Relaxed structures from a DFT study of these cases:
- atomic C on the Al-terminated θ-CuAl2(001) surface; 1.4 C atoms/nm²
- subsurface interstitial C under the Al-terminated θ-CuAl2(001) surface; 1.4 C atoms/nm²
- inward diffusion of C at the Al-terminated θ-CuAl2(001) surface; 1.4 C atoms/nm²
- outward diffusion of C at the Al-terminated θ-CuAl2(001) surface; 1.4 C atoms/nm²
- the transition state for diffusion of C into the Al-terminated θ-CuAl2(001) surface; 1.4 C atoms/nm²

They can include metastable forms, forms that only their symmetry keeps from distorting, and reference structures, such as a clean host or a free molecule. Many lattices were held, and may come from another functional. Learned potentials proposed many of the starting structures, and made any amorphous part.

A slab (48 Al, 1 C and 20 Cu atoms), relaxed in rev-vdW-DF2 with the first 24 atoms held:
69
Lattice="8.5418 0 0 0 8.5418 0 0 0 25.7" pbc="T T F"
Al 2.135 0.783 5.5
Al 5.054 2.135 5.5
Al 7.758 2.135 5.5
Al 2.135 3.488 5.5
Al 6.406 5.054 5.5
Al 0.783 6.406 5.5
Al 3.488 6.406 5.5
Al 6.406 7.758 5.5
Cu 0 0 6.717
Cu 4.271 0 6.717
Cu 0 4.271 6.717
Cu 4.271 4.271 6.717
Al 6.406 0.783 7.934
Al 0.783 2.135 7.934
Al 3.488 2.135 7.934
Al 6.406 3.488 7.934
Al 2.135 5.054 7.934
Al 5.054 6.406 7.934
Al 7.758 6.406 7.934
Al 2.135 7.758 7.934
Cu 0 0 9.15
Cu 4.271 0 9.15
Cu 0 4.271 9.15
Cu 4.271 4.271 9.15
Al 7.744 2.138 10.34
Al 2.132 0.774 10.352
Al 5.026 2.136 10.37
Al 2.132 3.501 10.354
Al 6.393 5.043 10.356
Al 0.763 6.409 10.359
Al 3.483 6.407 10.37
Al 6.395 7.773 10.357
Cu 8.528 0.006 11.547
Cu 8.526 4.275 11.546
Cu 4.25 0 11.585
Cu 4.252 4.274 11.584
Al 0.771 2.143 12.736
Al 7.705 6.415 12.73
Al 6.382 0.795 12.752
Al 3.462 2.141 12.792
Al 6.382 3.482 12.761
Al 2.124 5.061 12.753
Al 4.997 6.412 12.803
Al 2.121 7.769 12.757
Cu 8.523 4.305 13.941
Cu 8.52 8.531 13.948
Cu 4.237 0.025 14.036
Cu 4.239 4.264 14.032
Al 2.061 0.81 15.149
Al 7.794 2.154 15.092
Al 6.362 5.079 15.143
Al 0.728 6.423 15.13
Al 5.038 2.15 15.172
Al 2.062 3.503 15.165
Al 3.449 6.402 15.207
Al 6.355 7.781 15.157
Cu 8.409 0.055 16.422
Cu 8.429 4.266 16.411
Cu 4.17 4.302 16.591
Cu 4.155 8.512 16.571
C 4.892 2.234 17.221
Al 2.929 2.122 17.508
Al 1.981 5.137 17.462
Al 5.215 6.425 17.479
Al 7.872 6.427 17.544
Al 1.955 7.782 17.492
Al 6.329 0.814 17.556
Al 6.378 3.602 17.612
Al 0.269 2.157 17.771

A slab (48 Al, 1 C and 20 Cu atoms), relaxed in rev-vdW-DF2 with the first 24 atoms held:
69
Lattice="8.5418 0 0 0 8.5418 0 0 0 25.7" pbc="T T F"
Al 2.135 0.783 5.5
Al 5.054 2.135 5.5
Al 7.758 2.135 5.5
Al 2.135 3.488 5.5
Al 6.406 5.054 5.5
Al 0.783 6.406 5.5
Al 3.488 6.406 5.5
Al 6.406 7.758 5.5
Cu 0 0 6.717
Cu 4.271 0 6.717
Cu 0 4.271 6.717
Cu 4.271 4.271 6.717
Al 6.406 0.783 7.934
Al 0.783 2.135 7.934
Al 3.488 2.135 7.934
Al 6.406 3.488 7.934
Al 2.135 5.054 7.934
Al 5.054 6.406 7.934
Al 7.758 6.406 7.934
Al 2.135 7.758 7.934
Cu 0 0 9.15
Cu 4.271 0 9.15
Cu 0 4.271 9.15
Cu 4.271 4.271 9.15
Al 3.472 6.409 10.34
Al 2.123 0.773 10.356
Al 5.035 2.139 10.36
Al 7.755 2.137 10.372
Al 2.123 3.505 10.36
Al 6.404 5.045 10.352
Al 0.752 6.408 10.373
Al 6.402 7.772 10.353
Cu 4.256 0.004 11.547
Cu 4.257 4.279 11.547
Cu 8.522 0.006 11.586
Cu 8.521 4.271 11.586
Al 3.433 2.143 12.728
Al 5.039 6.415 12.738
Al 6.393 0.792 12.752
Al 0.724 2.142 12.807
Al 6.392 3.498 12.756
Al 2.111 5.069 12.756
Al 7.732 6.413 12.796
Al 2.11 7.756 12.76
Cu 4.249 0.033 13.945
Cu 4.246 4.259 13.945
Cu 8.508 4.294 14.038
Cu 8.507 8.537 14.037
Al 4.997 2.148 15.128
Al 6.331 5.072 15.149
Al 3.519 6.42 15.097
Al 2.088 0.797 15.153
Al 7.722 2.143 15.216
Al 2.085 3.503 15.154
Al 0.764 6.417 15.166
Al 6.332 7.769 15.156
Cu 4.143 4.315 16.417
Cu 4.148 8.526 16.417
Cu 8.431 0.033 16.593
Cu 8.429 4.259 16.588
C 0.611 6.442 17.209
Al 6.239 0.835 17.474
Al 0.95 2.15 17.483
Al 3.606 2.152 17.545
Al 6.234 3.483 17.481
Al 7.184 6.411 17.503
Al 2.072 5.047 17.584
Al 2.083 7.827 17.596
Al 4.524 6.417 17.778

A slab (48 Al, 1 C and 20 Cu atoms), relaxed in rev-vdW-DF2 with the first 24 atoms held:
69
Lattice="8.5418 0 0 0 8.5418 0 0 0 25.7" pbc="T T F"
Al 2.135 0.783 5.5
Al 5.054 2.135 5.5
Al 7.758 2.135 5.5
Al 2.135 3.488 5.5
Al 6.406 5.054 5.5
Al 0.783 6.406 5.5
Al 3.488 6.406 5.5
Al 6.406 7.758 5.5
Cu 0 0 6.717
Cu 4.271 0 6.717
Cu 0 4.271 6.717
Cu 4.271 4.271 6.717
Al 6.406 0.783 7.934
Al 0.783 2.135 7.934
Al 3.488 2.135 7.934
Al 6.406 3.488 7.934
Al 2.135 5.054 7.934
Al 5.054 6.406 7.934
Al 7.758 6.406 7.934
Al 2.135 7.758 7.934
Cu 0 0 9.15
Cu 4.271 0 9.15
Cu 0 4.271 9.15
Cu 4.271 4.271 9.15
Al 5.06 2.137 10.334
Al 2.133 0.78 10.367
Al 7.795 2.14 10.379
Al 2.135 3.499 10.379
Al 6.415 5.037 10.37
Al 0.774 6.405 10.372
Al 3.504 6.404 10.364
Al 6.419 7.759 10.364
Cu 4.273 0.01 11.543
Cu 0.015 4.281 11.586
Cu 4.279 4.254 11.561
Cu 0.021 8.535 11.578
Al 6.426 0.794 12.699
Al 3.491 2.12 12.742
Al 5.059 6.4 12.71
Al 0.785 2.14 12.777
Al 6.435 3.489 12.755
Al 2.155 5.045 12.78
Al 7.752 6.415 12.767
Al 2.177 7.738 12.76
Cu 4.298 0.017 13.958
Cu 4.296 4.212 13.976
Cu 0.01 4.31 14.035
Cu 0.109 8.518 14.027
Al 2.155 3.416 15.139
Al 6.532 7.977 15.063
Al 2.231 0.692 15.203
Al 5.18 2.071 15.153
Al 7.893 2.136 15.211
Al 6.368 4.978 15.19
Al 3.801 6.34 15.234
Al 0.951 6.414 15.225
C 5.668 6.618 16.193
Cu 4.267 3.992 16.482
Cu 0.035 4.354 16.53
Cu 4.529 8.411 16.595
Cu 0.114 8.477 16.599
Al 2.224 5.054 17.411
Al 7.397 6.471 17.416
Al 6.62 1.045 17.535
Al 3.563 1.888 17.511
Al 0.939 2.158 17.49
Al 2.304 7.69 17.52
Al 6.475 3.675 17.709
Al 4.815 5.997 17.949

A slab (48 Al, 1 C and 20 Cu atoms), relaxed in rev-vdW-DF2 with the first 24 atoms held:
69
Lattice="8.5418 0 0 0 8.5418 0 0 0 25.7" pbc="T T F"
Al 2.135 0.783 5.5
Al 5.054 2.135 5.5
Al 7.758 2.135 5.5
Al 2.135 3.488 5.5
Al 6.406 5.054 5.5
Al 0.783 6.406 5.5
Al 3.488 6.406 5.5
Al 6.406 7.758 5.5
Cu 0 0 6.717
Cu 4.271 0 6.717
Cu 0 4.271 6.717
Cu 4.271 4.271 6.717
Al 6.406 0.783 7.934
Al 0.783 2.135 7.934
Al 3.488 2.135 7.934
Al 6.406 3.488 7.934
Al 2.135 5.054 7.934
Al 5.054 6.406 7.934
Al 7.758 6.406 7.934
Al 2.135 7.758 7.934
Cu 0 0 9.15
Cu 4.271 0 9.15
Cu 0 4.271 9.15
Cu 4.271 4.271 9.15
Al 2.137 0.813 10.335
Al 5.055 2.157 10.343
Al 7.777 2.153 10.363
Al 2.129 3.538 10.386
Al 6.418 5.054 10.377
Al 0.768 6.4 10.382
Al 3.489 6.415 10.355
Al 6.42 7.768 10.365
Cu 4.272 0.029 11.537
Cu 0.032 0.014 11.554
Cu 4.301 4.309 11.574
Cu 8.506 4.29 11.632
Al 6.455 0.842 12.668
Al 0.827 2.193 12.73
Al 3.512 2.213 12.725
Al 2.082 5.114 12.738
Al 5.097 6.464 12.723
Al 7.81 6.476 12.825
Al 2.164 7.822 12.75
Al 6.41 3.514 12.878
Cu 4.358 0.111 13.924
Cu 0.065 0.109 13.99
Cu 4.132 4.449 13.98
Cu 0.027 4.396 14.146
Al 2.235 0.881 15.123
Al 5.041 2.316 15.068
C 6.756 3.459 15.142
Al 6.254 5.392 15.143
Al 3.505 6.605 15.152
Al 6.522 8.027 15.201
Al 8.226 2.152 15.299
Al 2.184 3.622 15.288
Al 0.806 6.567 15.266
Cu 4.415 0.207 16.368
Cu 0.076 0.135 16.621
Cu 4.218 4.482 16.556
Cu 0.239 4.433 16.805
Al 6.49 3.567 17.31
Al 7.644 6.538 17.482
Al 5.008 6.63 17.518
Al 1.158 2.236 17.597
Al 3.858 2.27 17.577
Al 2.257 5.574 17.556
Al 2.329 8.202 17.617
Al 6.45 0.718 17.734

A slab (48 Al, 1 C and 20 Cu atoms), relaxed in rev-vdW-DF2 with the first 24 atoms held:
69
Lattice="8.5418 0 0 0 8.5418 0 0 0 25.7" pbc="T T F"
Al 2.135 0.783 5.5
Al 5.054 2.135 5.5
Al 7.758 2.135 5.5
Al 2.135 3.488 5.5
Al 6.406 5.054 5.5
Al 0.783 6.406 5.5
Al 3.488 6.406 5.5
Al 6.406 7.758 5.5
Cu 0 0 6.717
Cu 4.271 0 6.717
Cu 0 4.271 6.717
Cu 4.271 4.271 6.717
Al 6.406 0.783 7.934
Al 0.783 2.135 7.934
Al 3.488 2.135 7.934
Al 6.406 3.488 7.934
Al 2.135 5.054 7.934
Al 5.054 6.406 7.934
Al 7.758 6.406 7.934
Al 2.135 7.758 7.934
Cu 0 0 9.15
Cu 4.271 0 9.15
Cu 0 4.271 9.15
Cu 4.271 4.271 9.15
Al 0.794 6.405 10.347
Al 6.42 7.773 10.349
Al 2.153 0.79 10.361
Al 5.051 2.127 10.362
Al 7.774 2.151 10.373
Al 2.126 3.502 10.388
Al 6.404 5.035 10.36
Al 3.51 6.396 10.381
Cu 0.03 0.026 11.546
Cu 4.261 4.249 11.564
Cu 0.001 4.287 11.616
Cu 4.295 8.52 11.563
Al 6.412 3.472 12.737
Al 5.095 6.341 12.735
Al 7.756 6.449 12.662
Al 2.156 7.735 12.731
Al 6.432 0.766 12.754
Al 3.498 2.087 12.751
Al 0.788 2.167 12.771
Al 2.136 5.027 12.815
Cu 0.052 0.054 13.962
Cu 4.258 4.18 13.997
Cu 4.324 8.43 13.972
Cu 0 4.275 14.102
Al 0.927 6.524 15.113
Al 6.58 7.548 15.11
Al 2.221 0.751 15.153
Al 5.056 2.002 15.156
Al 7.779 2.067 15.233
Al 2.167 3.459 15.224
Al 3.598 6.267 15.213
Al 6.263 4.577 15.28
C 7.668 5.864 15.656
Cu 4.373 8.362 16.422
Cu 0.134 0.073 16.52
Cu 4.293 4.158 16.642
Cu 8.491 4.175 16.707
Al 2.224 7.662 17.441
Al 6.462 0.441 17.534
Al 3.604 1.941 17.536
Al 0.99 2.141 17.511
Al 2.155 5.036 17.532
Al 6.362 3.07 17.608
Al 7.863 6.467 17.636
Al 4.959 6.307 17.717

A slab (48 Al, 1 C and 20 Cu atoms), relaxed in rev-vdW-DF2 with the first 24 atoms held:
69
Lattice="8.5418 0 0 0 8.5418 0 0 0 25.7" pbc="T T F"
Al 2.135 0.783 5.5
Al 5.054 2.135 5.5
Al 7.758 2.135 5.5
Al 2.135 3.488 5.5
Al 6.406 5.054 5.5
Al 0.783 6.406 5.5
Al 3.488 6.406 5.5
Al 6.406 7.758 5.5
Cu 0 0 6.717
Cu 4.271 0 6.717
Cu 0 4.271 6.717
Cu 4.271 4.271 6.717
Al 6.406 0.783 7.934
Al 0.783 2.135 7.934
Al 3.488 2.135 7.934
Al 6.406 3.488 7.934
Al 2.135 5.054 7.934
Al 5.054 6.406 7.934
Al 7.758 6.406 7.934
Al 2.135 7.758 7.934
Cu 0 0 9.15
Cu 4.271 0 9.15
Cu 0 4.271 9.15
Cu 4.271 4.271 9.15
Al 2.115 0.784 10.344
Al 3.457 6.405 10.334
Al 5.044 2.148 10.363
Al 7.758 2.148 10.379
Al 2.118 3.504 10.363
Al 6.413 5.04 10.38
Al 0.734 6.399 10.383
Al 6.401 7.762 10.353
Cu 4.245 8.537 11.536
Cu 8.505 0.032 11.579
Cu 8.522 4.232 11.632
Cu 4.26 4.302 11.555
Al 6.346 0.824 12.728
Al 3.428 2.182 12.666
Al 2.077 5.099 12.729
Al 7.701 6.349 12.738
Al 2.053 7.782 12.723
Al 6.335 3.54 12.829
Al 4.991 6.43 12.752
Al 0.757 2.14 12.886
Cu 4.149 0.085 13.92
Cu 4.151 4.335 13.995
Cu 8.351 8.395 13.988
Cu 8.408 4.303 14.154
Al 1.948 0.741 15.081
Al 7.41 1.978 15.147
C 0.807 2.466 15.098
Al 3.38 6.502 15.118
Al 4.773 2.246 15.202
Al 6.197 7.77 15.156
Al 2.103 3.948 15.307
Al 6.239 5.067 15.277
Al 0.64 6.451 15.292
Cu 4.064 0.133 16.364
Cu 4.127 4.334 16.629
Cu 8.333 8.486 16.573
Cu 8.376 4.522 16.832
Al 0.708 2.229 17.28
Al 6.178 0.715 17.535
Al 6.274 3.356 17.484
Al 2.032 5.467 17.586
Al 7.22 6.531 17.574
Al 4.596 6.591 17.62
Al 2.01 8.183 17.631
Al 3.567 2.161 17.754
